Relaxed surfaces of FeAgS2 (Pna21)

Miller indices refer to the conventional cell with roughly a = 6.7 Å, b = 7.8 Å, c = 6.4 Å. A slab's termination, or an adsorbate's site, needn't be the most stable one. Unless it was free, the lattice is the bulk crystal's, which may come from another functional.

A (100) slab (8 Ag, 8 Fe and 16 S atoms), relaxed in r2SCAN with the first 16 atoms held:
32
Lattice="6.4601 0 0 0 7.832 0 0 0 25.6591" pbc="T T F"
S 5.782 6.7 10.496
Ag 3.27 6.864 10.63
Fe 3.228 2.941 10.705
S 5.465 3.085 10.775
S 2.235 4.747 11.588
Ag 0.04 0.968 11.732
Fe 6.458 4.891 11.658
S 2.552 1.132 11.867
S 5.782 5.048 13.792
Ag 3.27 4.884 13.927
Fe 3.228 0.975 14.002
S 5.465 0.831 14.071
S 2.235 7.001 14.884
Ag 0.04 2.948 15.029
Fe 6.458 6.857 14.954
S 2.552 2.784 15.163
S 5.942 5.084 7.004
S 5.506 0.839 7.496
Ag 3.718 4.869 7.919
S 2.245 6.898 8.215
Fe 3.497 0.868 8.301
Ag 6.381 3.062 8.335
Fe 6.433 6.785 8.29
S 2.475 2.802 8.588
S 5.705 6.718 17.071
Ag 3.151 6.978 17.324
Fe 3.203 2.869 17.369
S 5.475 2.982 17.444
Fe 0.267 4.784 17.358
Ag 0.488 0.953 17.741
S 2.275 4.755 18.164
S 2.712 1.169 18.655

A (100) slab (8 Ag, 8 Fe and 16 S atoms), relaxed in r2SCAN with the first 16 atoms held:
32
Lattice="6.4601 0 0 0 7.832 0 0 0 25.6591" pbc="T T F"
S 5.942 5.084 5.754
S 5.506 0.839 6.246
Ag 3.718 4.869 6.669
Fe 6.433 6.785 7.04
S 2.245 6.898 6.965
Fe 3.497 0.868 7.051
Ag 6.381 3.062 7.085
S 2.475 2.802 7.338
S 5.782 6.7 9.246
Ag 3.27 6.864 9.38
Fe 3.228 2.941 9.455
S 5.465 3.085 9.525
S 2.235 4.747 10.338
Fe 6.458 4.891 10.408
Ag 0.04 0.968 10.482
S 2.552 1.132 10.617
S 5.793 5.011 12.57
Ag 3.274 4.874 12.68
S 5.473 0.863 12.807
Fe 3.226 0.974 12.761
S 2.231 6.998 13.622
Fe 6.445 6.874 13.666
S 2.573 2.776 13.935
Ag 0.043 2.926 13.92
S 5.699 6.748 15.794
Fe 3.188 2.88 16.146
Fe 0.252 4.817 16.121
Ag 3.144 6.997 16.063
S 5.457 3.017 16.281
Ag 0.47 0.976 16.503
S 2.263 4.779 16.918
S 2.694 1.172 17.419

A (100) slab with CO added as an adsorbate (8 Ag, 1 C, 8 Fe, 1 O and 16 S atoms), relaxed in r2SCAN with the first 16 atoms held:
34
Lattice="6.4601 0 0 0 7.832 0 0 0 25.6591" pbc="T T F"
S 5.942 5.084 5.754
S 5.506 0.839 6.246
Ag 3.718 4.869 6.669
Fe 6.433 6.785 7.04
S 2.245 6.898 6.965
Fe 3.497 0.868 7.051
Ag 6.381 3.062 7.085
S 2.475 2.802 7.338
S 5.782 6.7 9.246
Ag 3.27 6.864 9.38
Fe 3.228 2.941 9.455
S 5.465 3.085 9.525
S 2.235 4.747 10.338
Fe 6.458 4.891 10.408
Ag 0.04 0.968 10.482
S 2.552 1.132 10.617
S 5.769 5.006 12.542
Ag 3.246 4.881 12.681
S 5.462 0.796 12.824
Fe 3.221 0.986 12.779
Ag 0.143 2.902 13.646
S 2.23 6.992 13.64
Fe 6.451 6.818 13.677
S 2.666 2.79 13.985
S 5.708 6.488 15.799
Ag 3.218 7.004 16.013
S 6.13 2.848 16.196
Fe 1.983 2.855 16.182
Ag 0.677 0.4 16.667
Fe 0.243 4.825 16.91
S 2.408 4.831 17.128
S 2.863 1.234 17.379
C 5.891 4.906 18.75
O 5.449 4.903 19.788

A (100) slab (8 Ag, 8 Fe and 16 S atoms), relaxed in r2SCAN with the first 16 atoms held:
32
Lattice="6.4601 0 0 0 7.832 0 0 0 25.6591" pbc="T T F"
S 5.942 5.084 5.754
S 5.506 0.839 6.246
Ag 3.718 4.869 6.669
Fe 6.433 6.785 7.04
S 2.245 6.898 6.965
Fe 3.497 0.868 7.051
Ag 6.381 3.062 7.085
S 2.475 2.802 7.338
S 5.782 6.7 9.246
Ag 3.27 6.864 9.38
Fe 3.228 2.941 9.455
S 5.465 3.085 9.525
S 2.235 4.747 10.338
Fe 6.458 4.891 10.408
Ag 0.04 0.968 10.482
S 2.552 1.132 10.617
S 5.754 5.021 12.537
Ag 3.227 4.834 12.696
S 5.467 0.817 12.822
Fe 3.223 0.976 12.777
S 2.219 6.976 13.615
Ag 0.133 2.934 13.665
Fe 6.439 6.834 13.678
S 2.664 2.753 14.012
S 5.643 6.561 15.812
Ag 3.145 7.053 15.992
Fe 1.991 2.813 16.232
S 6.113 2.842 16.205
Fe 0.327 4.856 16.629
Ag 0.636 0.397 16.767
S 2.436 4.824 17.098
S 2.829 1.207 17.466

A (100) slab (8 Ag, 8 Fe and 16 S atoms), relaxed in HSE06+D4 with the first 16 atoms held:
32
Lattice="6.4601 0 0 0 7.832 0 0 0 25.6591" pbc="T T F"
S 5.942 5.084 5.754
S 5.506 0.839 6.246
Ag 3.718 4.869 6.669
Fe 6.433 6.785 7.04
S 2.245 6.898 6.965
Fe 3.497 0.868 7.051
Ag 6.381 3.062 7.085
S 2.475 2.802 7.338
S 5.782 6.7 9.246
Ag 3.27 6.864 9.38
Fe 3.228 2.941 9.455
S 5.465 3.085 9.525
S 2.235 4.747 10.338
Fe 6.458 4.891 10.408
Ag 0.04 0.968 10.482
S 2.552 1.132 10.617
S 5.782 5.009 12.567
Ag 3.279 4.843 12.667
S 5.478 0.885 12.792
Fe 3.226 0.973 12.763
Fe 6.452 6.887 13.624
S 2.241 6.966 13.574
S 2.56 2.777 13.918
Ag 0.043 2.935 13.875
S 5.735 6.741 15.763
Ag 3.18 6.959 15.971
Fe 3.226 2.847 16.124
S 5.518 2.997 16.243
Fe 0.297 4.813 16.153
Ag 0.521 0.957 16.477
S 2.312 4.764 16.928
S 2.761 1.128 17.376

A (100) slab with CO added as an adsorbate (8 Ag, 1 C, 8 Fe, 1 O and 16 S atoms), relaxed in HSE06+D4 with the first 16 atoms held:
34
Lattice="6.4601 0 0 0 7.832 0 0 0 25.6591" pbc="T T F"
S 5.942 5.084 5.754
S 5.506 0.839 6.246
Ag 3.718 4.869 6.669
Fe 6.433 6.785 7.04
S 2.245 6.898 6.965
Fe 3.497 0.868 7.051
Ag 6.381 3.062 7.085
S 2.475 2.802 7.338
S 5.782 6.7 9.246
Ag 3.27 6.864 9.38
Fe 3.228 2.941 9.455
S 5.465 3.085 9.525
S 2.235 4.747 10.338
Fe 6.458 4.891 10.408
Ag 0.04 0.968 10.482
S 2.552 1.132 10.617
S 5.754 5.003 12.539
Ag 3.244 4.884 12.669
S 5.467 0.809 12.804
Fe 3.218 0.988 12.782
Ag 0.192 2.902 13.561
S 2.222 6.982 13.617
Fe 6.44 6.826 13.658
S 2.694 2.801 13.982
S 5.628 6.552 15.772
Ag 3.137 7.049 15.987
S 6.099 2.849 16.105
Fe 2 2.823 16.183
Ag 0.581 0.422 16.732
Fe 0.193 4.844 16.788
S 2.346 4.845 17.134
S 2.776 1.214 17.454
C 5.708 4.726 18.69
O 5.21 4.571 19.678
